Relaxed structures: amorphous Zr55Ni25P11Ti9

A learned potential made each cell by melting and quenching, and DFT then relaxed it at 0 K.

A cell of the glass, with its volume free (Ni24P10Ti9Zr53), relaxed in r2SCAN:
96
Lattice="12.0461 0 0 0 12.0461 0 0 0 12.0461" pbc="T T T"
Ti 3.264 5.473 0.197
Ti 4.086 2.702 0.748
Zr 4.662 11.725 0.739
Zr 6.996 4.022 0.823
Zr 0.576 6.818 0.835
Ti 9.648 10.779 0.767
P 6.874 1.314 0.906
Ti 3.172 8.145 0.935
Zr 7.196 8.935 0.867
Zr 1.214 3.553 1.237
Ni 10.476 8.457 1.212
Ni 2.284 10.751 1.5
Zr 5.607 6.551 1.647
Ni 10.46 3.585 1.801
Zr 11.514 1.185 1.873
Zr 9.099 6.485 2.092
Ti 2.532 1.032 2.426
Zr 12.04 10.204 2.392
Zr 7.304 11.357 2.685
Ni 12 5.232 2.847
Ni 1.85 8.602 2.94
Zr 4.738 9.43 2.899
Zr 8.589 2.197 2.956
Ni 5.011 4.476 3.044
Zr 5.511 1.897 3.098
P 3.162 3.278 3.09
Zr 2.654 5.906 3.141
Ni 7.042 7.961 3.326
Ni 7.328 5.208 3.355
Ni 9.921 11.816 3.519
Ti 11.71 7.426 3.637
Zr 9.349 9.234 3.562
Ni 4.848 11.71 4.037
Ni 0.176 0.265 4.242
Zr 2.371 11.063 4.259
Ni 10.668 2.108 4.355
Zr 0.901 3.139 4.402
Zr 10.076 4.677 4.361
Zr 5.336 6.501 4.901
Zr 2.914 8.271 5.191
Ti 6.798 4.032 5.283
Zr 8.429 6.834 5.371
Zr 11.777 9.808 5.442
Ni 8.513 10.774 5.391
Zr 6.342 9.461 5.492
Zr 6.94 0.87 5.563
Zr 3.932 2.705 5.675
Ni 8.762 2.716 5.704
Zr 0.556 5.933 6.136
Ni 10.743 7.581 6.052
Zr 10.142 0.418 6.241
Zr 1.271 0.808 6.527
Zr 4.146 11.615 6.663
Ni 1.89 10.007 6.941
Zr 10.9 3.394 7.017
P 1.577 3.47 7.033
Zr 3.383 5.623 7.231
Ni 8.324 4.505 7.278
Zr 9.22 9.329 7.437
P 1.941 7.819 7.583
Zr 6.843 6.998 7.656
P 5.585 1.51 7.789
P 11.829 11.054 7.812
Zr 4.434 8.769 7.935
Zr 6.857 11.176 8.126
Zr 5.72 4.1 8.161
Zr 10.025 6.221 8.252
Zr 8.354 1.884 8.417
Ti 11.857 8.615 8.495
Zr 3.202 2.235 8.833
Zr 0.094 1.586 9.229
Zr 2.114 11.118 9.224
Zr 0.741 4.796 9.408
Ni 7.31 8.978 9.355
Ni 4.669 11.88 9.386
Ni 10.276 3.541 9.499
P 3.392 5.083 9.747
Zr 10.105 11.304 9.79
Zr 7.875 4.492 9.946
Zr 2.397 7.64 10.144
Zr 5.559 6.658 10.422
P 11.728 7.04 10.356
Zr 6.03 1.805 10.476
Zr 5.092 9.603 10.615
Zr 9.365 8.282 10.726
Ni 5.023 4.077 10.905
Ni 2.363 3.345 10.967
Zr 7.475 11.27 11.164
Ni 11.77 2.756 11.433
Zr 0.199 9.648 11.404
P 2.738 10.099 11.507
Ni 11.639 0.173 11.555
Zr 9.262 1.922 11.618
Ti 1.987 0.882 11.724
Zr 10.317 5.053 11.66
P 7.777 6.4 11.889

A cell of the glass, with its volume free (Ni26P12Ti9Zr57), relaxed in r2SCAN:
104
Lattice="12.3554 0 0 0 12.3554 0 0 0 12.3554" pbc="T T T"
P 7.314 1.164 0.008
Ti 1.194 2.185 0.085
Zr 3.083 9.28 0.056
Ni 1.09 11.588 0.089
P 9.451 9.24 0.234
Zr 5.964 3.295 0.446
Ni 8.176 4.56 0.428
Zr 1.086 7.05 0.462
Ni 5.524 8.093 0.85
Ni 11.274 2.716 0.863
Zr 8.06 7.042 1.205
Ti 3.53 1.327 1.37
Ni 3.368 11.406 1.451
Zr 9.242 1.481 1.652
Ti 10.581 11.094 1.727
Ti 3.218 4.103 1.791
Zr 10.861 7.756 1.839
Zr 6.278 0.211 2.13
Zr 1.14 9.759 2.144
Zr 0.601 0.497 2.166
Zr 7.806 9.85 2.276
Zr 0.264 4.375 2.422
Zr 3.554 7.171 2.382
Zr 9.293 4.535 2.674
Zr 6.001 5.14 2.803
P 4.984 2.546 2.992
Ni 0.917 7 3.043
Ni 6.241 7.628 3.227
Zr 4.747 9.876 3.22
Ni 8.567 6.863 3.795
Ni 2.643 11.405 3.796
Zr 2.158 2.383 3.915
Zr 10.958 2.04 4.102
P 12.061 8.46 4.101
Zr 7.477 2.472 4.227
Zr 8.906 11.997 4.28
Zr 11.927 11.045 4.382
Zr 9.602 9.038 4.647
Ti 2.018 5.467 4.653
Zr 11.097 6.071 4.708
Ti 2.087 8.704 4.705
Ni 6.644 10.856 4.775
Zr 4.774 0.56 4.95
P 0.246 3.807 5.195
Zr 4.613 3.886 5.279
Zr 4.416 7.034 5.253
Zr 7.64 5.112 5.519
Zr 6.891 8.331 5.646
Zr 1.599 0.094 5.814
Ni 10.085 3.982 5.754
P 7.217 0.422 6.09
Zr 3.754 10.155 6.206
Ni 9.112 1.641 6.257
Zr 11.95 8.452 6.729
P 3.06 5.345 6.941
Ni 8.674 9.691 7.002
Zr 10.76 11.334 7.025
Zr 11.708 2.039 7.069
Zr 2.318 2.895 7.074
Ni 1.302 10.357 7.149
Zr 6.281 2.43 7.364
Zr 0.109 5.265 7.429
Zr 9.429 6.884 7.36
P 5.074 8.245 7.578
Zr 6.296 10.851 7.594
Zr 2.493 7.656 7.74
Zr 5.535 5.592 8.012
Zr 3.74 0.313 8.088
Zr 9.311 3.654 8.153
Zr 8.51 0.256 8.519
Ni 7.2 8.081 8.492
Ni 12.05 9.84 8.968
Zr 0.654 0.147 9.137
Ni 4.449 2.881 9.078
Ni 10.556 1.308 9.469
Ni 6.968 3.424 9.539
Zr 9.335 9.17 9.478
Zr 2.264 10.017 9.476
Ni 2.142 2.167 9.606
Zr 2.495 5.109 9.586
Ni 10.428 5.438 9.658
Zr 12.18 7.307 9.693
P 10.66 11.442 9.805
Zr 12.214 3.332 9.949
P 4.741 10.926 9.887
Ni 6.969 10.384 9.998
Zr 5.193 7.94 10.245
Zr 5.958 0.949 10.262
Zr 7.989 5.926 10.28
Ni 5.197 4.796 10.429
P 2.501 7.553 10.485
Zr 9.019 2.714 11.071
Zr 3.027 0.116 11.188
Ti 3.47 3.086 11.353
Ni 10.143 7.429 11.447
Ni 7.573 8.48 11.445
Zr 11.85 9.851 11.646
Zr 8.728 11.521 11.659
Ti 11.327 0.588 11.824
P 1.566 4.595 12.214
Zr 10.85 5.097 12.204
Ti 3.879 5.97 12.184
Ni 6.249 6.067 12.156
Zr 5.741 10.452 12.327

A cell of the glass, with its volume free (Ni24P10Ti9Zr53), relaxed in r2SCAN:
96
Lattice="12.0441 0 0 0 12.0441 0 0 0 12.0441" pbc="T T T"
Zr 6.097 11.306 0.122
Ni 5.74 8.369 0.243
Ni 0.858 9.534 0.186
Zr 6.756 4.291 0.388
Ni 7.933 9.144 0.41
Zr 3.506 9.538 0.411
P 3.578 0.148 0.561
Zr 8.723 1.555 0.557
Ni 7.669 6.744 0.637
Zr 2.372 2.456 0.842
Ti 10.856 10.876 0.887
Zr 1.535 7.027 0.965
Ni 11.639 1.292 1.129
Zr 5.51 1.892 1.439
Zr 9.705 5.106 1.355
Ti 8.367 10.991 1.808
Zr 0.619 4.254 2.106
Ni 11.727 8.786 2.062
Ni 4.081 7.45 2.177
P 10.406 2.78 2.282
Zr 3.916 4.51 2.335
Zr 9.103 8.097 2.471
Zr 1.2 11.719 2.499
Zr 6.069 9.195 2.738
Zr 6.431 6.074 2.93
Zr 4.212 11.461 3.042
Zr 7.844 3.175 3.203
Ni 2.882 1.735 3.262
Zr 2.21 8.92 3.289
Ni 0.373 2.02 3.386
Ti 6.991 0.402 3.463
Zr 9.998 0.607 3.631
Zr 11.645 6.632 3.595
P 8.993 5.754 4
Ni 8.421 10.164 3.963
Ti 11.109 9.853 4.108
Zr 2.801 6.268 4.402
Zr 5.101 2.321 4.626
Ni 5.152 7.637 4.568
Zr 10.617 3.685 4.823
Zr 2.039 3.28 5.109
Ni 4.828 4.855 5.1
Ni 1.359 10.372 5.139
Zr 7.794 7.901 5.261
Zr 6.017 10.902 5.594
Zr 0.161 0.627 5.695
P 0.501 5.35 5.743
Zr 3.256 0.003 5.849
Zr 7.527 4.695 5.998
Zr 3.682 8.844 6.148
Zr 7.684 1.743 6.232
Zr 0.723 8.005 6.217
Zr 8.882 10.916 6.224
Ti 10.208 6.409 6.269
Ni 11.332 10.125 6.605
Ni 10.151 1.752 6.729
Zr 5.524 6.544 7.05
Ni 4.935 1.136 7.431
Ti 4.764 3.621 7.403
Ni 9.569 4.163 7.432
Zr 2.535 5.773 7.458
Zr 11.978 3.506 7.801
P 8.115 6.75 7.823
Ti 6.719 9.033 7.821
Zr 2.298 1.76 7.901
Ni 4.634 10.493 7.889
Ni 11.952 6.073 7.967
Zr 1.445 10.68 7.952
Ti 10.464 11.782 8.295
Zr 9.923 8.649 8.423
Zr 6.915 11.746 8.607
P 6.463 2.228 8.672
Ni 11.984 1.215 9.156
Zr 9.069 2.092 9.207
Zr 7.073 4.611 9.246
P 4.444 5.426 9.271
Zr 3.94 8.185 9.361
Zr 10.029 5.687 9.664
Zr 0.752 7.624 9.77
Zr 3.947 11.858 9.852
Ni 5.832 9.774 10.121
Ni 1.83 2.517 10.216
Ti 11.565 10.263 10.236
Zr 7.328 7.61 10.268
P 2.081 9.88 10.318
Zr 4.5 2.98 10.454
Zr 1.891 4.958 10.486
Zr 8.758 10.694 10.59
Ni 6.608 1.459 10.804
P 10.61 0.474 10.915
P 8.964 3.774 11.154
Zr 1.232 0.195 11.292
Zr 11.498 3.055 11.308
Zr 10.376 8.103 11.7
Ni 11.789 5.717 11.851
Zr 4.558 6.199 11.856

A cell of the glass, with its volume free (Ni26P12Ti9Zr57), relaxed in r2SCAN:
104
Lattice="12.3608 0 0 0 12.3608 0 0 0 12.3608" pbc="T T T"
Zr 2.688 7.727 0.012
Ni 0.875 3.062 0.142
Ni 0.744 5.865 0.078
Zr 9.87 11.81 0.146
Ti 8.573 8.953 0.343
Zr 5.995 3.607 0.398
P 8.7 4.161 0.408
Zr 11.581 9.085 0.456
Zr 5.502 9.192 0.529
Ni 4.67 6.398 0.87
Zr 7.201 6.457 0.902
Zr 5.721 0.496 1.128
Ni 3.11 0.123 1.429
P 7.469 10.891 1.449
Ni 11.41 1.397 1.541
Zr 2.727 4.632 1.634
Zr 8.671 1.744 1.674
Zr 11.546 4.098 1.83
Zr 2.046 10.243 1.999
P 11.902 11.327 2.044
P 4.072 2.382 2.115
Zr 0.853 6.998 2.373
Zr 9.822 7.303 2.65
Ti 9.518 10.296 2.722
Ni 4.941 10.634 2.664
Zr 1.321 1.694 2.794
Zr 8.407 4.554 3.054
Zr 5.287 5.465 3.183
Zr 3.932 8.15 3.177
Zr 7.072 8.775 3.196
Ti 6.15 2.516 3.463
Ti 11.775 9.269 3.589
P 1.087 4.304 3.714
Zr 3.928 0.362 3.914
Zr 7.298 12.241 3.926
Zr 10.533 0.235 3.97
P 8.664 2.175 4.16
Ti 11.077 3.057 4.213
Ti 3.496 3.312 4.329
Ni 7.392 6.544 4.34
P 1.606 8.661 4.317
Zr 11.716 6.042 4.821
Zr 1.051 11.35 5.056
Zr 2.513 6.074 5.211
Ni 8.272 10.231 5.209
Ni 5.025 7.447 5.345
Ti 9.665 8.178 5.291
Ni 10.636 10.445 5.347
Zr 5.536 10.465 5.465
Ni 7.155 2.871 5.64
Ni 11.972 1.482 5.687
Zr 5.718 4.964 5.966
Zr 9.001 5.244 6.068
P 3.361 11.765 6.351
Zr 1.954 1.735 6.463
Ni 11.498 3.901 6.507
Zr 3.063 9.073 6.473
Zr 5.281 1.359 6.644
Zr 9.396 2.05 6.62
Zr 7.166 8.044 6.593
P 3.361 3.996 6.655
Zr 12.187 9.085 7.16
Ni 11.738 6.303 7.312
Ni 9.454 9.617 7.358
Zr 11.095 11.975 7.379
Zr 7.769 11.549 7.507
P 1.536 7.132 7.578
Ni 11.769 2.024 8.062
Zr 1.171 4.572 8.116
Ni 5.157 8.411 8.094
Zr 3.977 6.187 8.228
Zr 7.237 3.697 8.311
Zr 9.63 7.225 8.274
Zr 1.578 11.645 8.372
Ni 6.735 6.267 8.548
Zr 4.86 10.986 8.534
Zr 10.455 4.17 8.904
Zr 3.991 3.168 9.003
Ni 3.349 0.749 9.522
Zr 9.095 1.051 9.523
Zr 2.548 8.768 9.482
Zr 7.328 8.693 9.781
Zr 10.134 10.25 9.847
Zr 1.013 2.16 9.914
Ni 11.504 0.323 10.011
Zr 0.042 7.126 10.024
Ni 0.243 10.264 9.963
Zr 5.932 1.396 10.114
Ni 5.756 4.449 10.307
Ti 8.136 5.811 10.511
Ni 4.879 9.177 10.459
Ni 8.113 3.347 10.684
Ni 12.301 4.468 10.681
P 9.844 7.899 10.809
Ti 5.274 6.76 10.854
Zr 2.68 4.949 10.953
Zr 7.045 11.297 11.046
Zr 3.66 11.305 11.431
Zr 10.64 2.535 11.616
P 1.468 9.868 11.707
Ni 7.781 1.303 11.843
Zr 3.217 2.004 12.022
Zr 0.584 12.333 12.133
Zr 10.489 6.006 12.328

A cell of the glass, with its volume free (Ni24P10Ti9Zr53), relaxed in r2SCAN:
96
Lattice="12.0346 0 0 0 12.0346 0 0 0 12.0346" pbc="T T T"
P 1.855 3.752 0.226
Zr 4.953 7.546 0.234
Zr 0.71 9.254 0.169
Zr 9.488 9.895 0.177
Zr 4.515 0.48 0.406
Zr 9.296 5.759 0.5
Zr 6.436 4.953 0.904
P 2.177 11.305 0.894
Zr 0.652 5.965 1.004
Ni 2.643 7.745 1.082
Ni 7.736 7.704 1.116
Ti 11.594 0.06 1.208
Ni 3.318 2.55 1.441
Ti 8.577 0.195 1.654
Zr 10.651 7.95 2.161
Zr 3.588 4.942 2.3
Zr 4.165 9.978 2.257
Zr 0.617 2.818 2.417
Zr 8.907 3.205 2.385
Ni 6.2 11.72 2.386
Zr 5.834 2.301 2.555
Ni 10.96 4.898 2.561
Zr 7.623 9.533 2.854
Zr 0.966 9.955 2.96
Zr 2.81 0.692 3.094
P 10.486 1.182 3.14
Zr 5.572 7.211 3.215
Zr 8.442 6.109 3.464
Zr 10.195 10.573 3.529
Ni 6.059 4.533 3.578
Zr 2.466 7.507 3.596
Ni 1.526 4.868 3.977
Ni 3.87 3.115 4.239
Ni 5.012 0.594 4.312
Zr 8.271 0.718 4.525
Zr 11.696 6.335 4.642
Ni 1.561 2.562 4.69
Ni 9.734 8.099 4.765
Zr 0.283 0.263 4.87
Zr 10.866 3.275 4.938
Ni 8.206 3.802 4.93
Ni 7.249 8.031 5.07
Zr 2.82 10.301 5.221
Ni 4.621 8.252 5.341
Zr 4.18 5.479 5.5
Ni 6.771 5.732 5.504
Zr 5.834 10.631 5.51
Zr 6.133 2.639 5.724
Zr 0.036 9.176 5.894
Ni 1.999 6.992 6.033
Zr 3.264 1.325 6.234
Zr 8.484 9.862 6.282
Ti 1.584 4.145 6.513
Zr 9.265 5.949 6.569
Ni 0.375 1.912 6.786
P 7.65 0.38 7.089
Zr 9.068 2.659 7.293
Ni 11.358 4.264 7.292
Zr 10.427 11.667 7.258
Ni 6.794 4.46 7.474
Zr 6.533 7.467 7.504
P 3.963 11.106 7.617
Zr 3.438 8.503 7.666
Ti 0.24 6.544 7.784
Zr 4.288 3.712 7.965
P 2.698 5.916 7.955
Zr 1.412 11.489 7.998
Ti 10.386 8.668 8.095
P 2.031 2.194 8.476
Zr 6.304 10.633 8.65
Ti 6.652 2.138 8.767
Ni 0.605 9.055 8.917
Ni 9.215 6.672 8.958
Zr 11.454 1.849 9.123
Ti 4.028 0.9 9.314
Ti 10.494 4.736 9.409
Ni 8.872 9.838 9.467
Ti 8.638 0.186 9.613
Zr 4.72 6.018 9.638
Zr 1.446 4.424 9.764
P 5.173 8.579 9.804
P 9.077 2.665 9.924
Zr 7.481 4.759 9.933
Zr 11.358 10.97 10.179
Zr 2.062 7.445 10.251
P 6.196 0.469 10.436
Zr 7.616 7.81 10.512
Zr 3.243 10.318 10.577
Zr 10.973 7.43 10.708
Zr 4.444 3.255 11.102
Zr 1.702 1.274 11.231
Ni 9.989 0.92 11.555
Ni 3.183 5.585 11.785
Zr 7.506 2.174 11.897
Zr 11.101 3.215 11.885
Zr 6.545 10.385 11.885

A cell of the glass, with its volume free (Ni26P12Ti9Zr57), relaxed in r2SCAN:
104
Lattice="12.3362 0 0 0 12.3362 0 0 0 12.3362" pbc="T T T"
Zr 2.536 5.863 0.141
Ni 0.425 1.123 0.393
Ni 5.862 10.619 0.518
Ti 8.008 12.107 0.526
Zr 5.536 1.325 0.593
Ti 10.822 10.551 0.632
P 9.957 5.412 0.772
Zr 2.466 2.682 0.981
Zr 4.847 7.985 1.196
Zr 8.611 2.842 1.252
Ti 7.618 6.218 1.303
Ti 3.573 10.958 1.402
Zr 7.893 9.234 1.48
Zr 1.413 8.83 1.562
Zr 0.098 5.753 1.799
Zr 10.514 7.918 1.841
Ni 10.693 1.108 1.886
Zr 4.849 4.727 1.9
Zr 0.991 12.004 2.244
Ni 10.898 3.65 2.386
P 2.184 4.579 2.649
P 7.296 0.935 2.702
P 11.716 10.038 2.993
Zr 5.982 10.829 3.076
Zr 9.344 11.45 3.127
Zr 3.966 0.912 3.217
Zr 0.412 2.32 3.336
P 3.796 9.182 3.257
Zr 9.278 5.105 3.602
P 8.548 7.557 3.569
Zr 5.984 7.337 3.724
Ni 0.258 7.689 3.716
Zr 2.805 6.779 3.819
Zr 6.515 3.186 3.88
Zr 9.5 2.037 4.233
Zr 1.603 10.021 4.465
Zr 3.168 3.235 4.63
Zr 0.105 5.14 4.709
Ni 4.046 11.233 4.901
Ni 1.972 0.455 4.993
Zr 10.618 8.681 4.967
Zr 11.665 12.112 5.045
Zr 7.668 9.469 5.154
Zr 7.047 0.295 5.258
Zr 5.076 5.368 5.623
Ni 7.696 4.325 5.76
Zr 4.151 8.819 5.918
P 2.305 5.239 6.142
Ni 5.468 2.943 6.396
Zr 8.306 6.64 6.426
Zr 10.333 4.005 6.481
Zr 1.142 7.773 6.506
Ni 5.967 10.643 6.539
Zr 0.61 2.274 6.577
P 11.029 6.572 6.551
Zr 4.23 0.696 6.672
P 11.974 10.091 6.79
Ni 6.043 7.55 6.854
Zr 9.384 11.249 6.904
Ni 10.431 1.396 6.953
Ti 1.988 10.906 7.059
Zr 7.914 2.38 7.327
Ni 3.584 6.549 7.33
Zr 3.187 3.471 7.992
Ni 2.114 0.793 8.082
Zr 0.427 5.238 8.125
Ni 8.536 4.577 8.323
Zr 10.311 8.53 8.279
Ti 7.43 9.086 8.278
Zr 6.019 5.067 8.402
Ni 2.911 8.587 8.389
Zr 6.788 12.21 8.439
P 5.524 2.342 8.684
Zr 11.848 11.921 8.739
Ni 10.316 6.007 8.817
Zr 4.696 10.246 8.772
P 9.377 0.738 8.973
Ni 5.183 7.684 9.076
Ni 7.77 6.913 9.218
Zr 10.803 3.004 9.281
Ni 2.352 11.064 9.401
Zr 0.686 8.81 9.476
Ti 3.151 6.124 9.61
Ti 4.102 0.69 9.951
Zr 1.342 1.886 10.259
Zr 8.784 10.801 10.307
Ni 1.519 4.383 10.388
Zr 7.508 2.033 10.574
Ni 11.161 10.08 10.645
Zr 8.713 4.923 10.818
Zr 4.342 3.577 10.892
Ni 6.364 11.858 10.925
Zr 11.845 6.094 11.045
Ti 6.395 9.137 11.048
Zr 3.279 8.662 11.148
Zr 5.719 6.307 11.28
Zr 9.269 7.923 11.315
Ni 4.148 11.006 11.287
Zr 10.574 0.735 11.503
Zr 1.172 11.147 11.575
Ni 12.235 8.361 11.991
Ni 2.988 0.584 12.272
Zr 11.669 3.438 12.281
P 6.588 3.955 12.317
